Relaxed crystal structures

KSrNb2O6 (P4/mmm), relaxed in r2SCAN:
{"group": "P4/mmm", "cell": {"a": 5.681, "c": 4.013}, "sites": [["K", "1a", 0, 0, 0], ["Sr", "1c", 0.5, 0.5, 0], ["Nb", "2e", 0, 0.5, 0.5], ["O", "2f", 0, 0.5, 0], ["O", "4k", 0.2572, 0.2572, 0.5]]}

RbSrNb2O6 (P4/mmm), relaxed in r2SCAN:
{"group": "P4/mmm", "cell": {"a": 5.715, "c": 4.025}, "sites": [["Rb", "1a", 0, 0, 0], ["Sr", "1c", 0.5, 0.5, 0], ["Nb", "2e", 0, 0.5, 0.5], ["O", "2f", 0, 0.5, 0], ["O", "4k", 0.2591, 0.2591, 0.5]]}

Sr2Nb5O9 (P4/mmm), relaxed in r2SCANh:
{"group": "P4/mmm", "cell": {"a": 4.14, "c": 12.006}, "sites": [["Sr", "2g", 0, 0, 0.17], ["Nb", "1c", 0.5, 0.5, 0], ["Nb", "2e", 0, 0.5, 0.5], ["Nb", "2h", 0.5, 0.5, 0.3356], ["O", "1b", 0, 0, 0.5], ["O", "2f", 0, 0.5, 0], ["O", "2h", 0.5, 0.5, 0.1608], ["O", "4i", 0, 0.5, 0.3226]]}

BaSrNbSiO6 (F-43m), relaxed in PBEsol:
{"group": "F-43m", "cell": {"a": 7.753}, "sites": [["Ba", "4a", 0, 0, 0], ["Sr", "4b", 0.5, 0.5, 0.5], ["Si", "4c", 0.25, 0.25, 0.25], ["Nb", "4d", 0.75, 0.75, 0.75], ["O", "24g", 0.4847, 0.25, 0.25]]}

Sr2ZrNb4O9 (P4/mmm), relaxed in r2SCAN:
{"group": "P4/mmm", "cell": {"a": 4.167, "c": 12.231}, "sites": [["Sr", "2g", 0, 0, 0.1666], ["Zr", "1c", 0.5, 0.5, 0], ["Nb", "2e", 0, 0.5, 0.5], ["Nb", "2h", 0.5, 0.5, 0.3359], ["O", "1b", 0, 0, 0.5], ["O", "2f", 0, 0.5, 0], ["O", "2h", 0.5, 0.5, 0.1686], ["O", "4i", 0, 0.5, 0.3258]]}

RbSrNb2O6 (P4/mmm), relaxed in r2SCAN:
{"group": "P4/mmm", "cell": {"a": 4.04, "c": 8.045}, "sites": [["Rb", "1a", 0, 0, 0], ["Sr", "1b", 0, 0, 0.5], ["Nb", "2h", 0.5, 0.5, 0.2497], ["O", "1c", 0.5, 0.5, 0], ["O", "1d", 0.5, 0.5, 0.5], ["O", "4i", 0, 0.5, 0.2638]]}
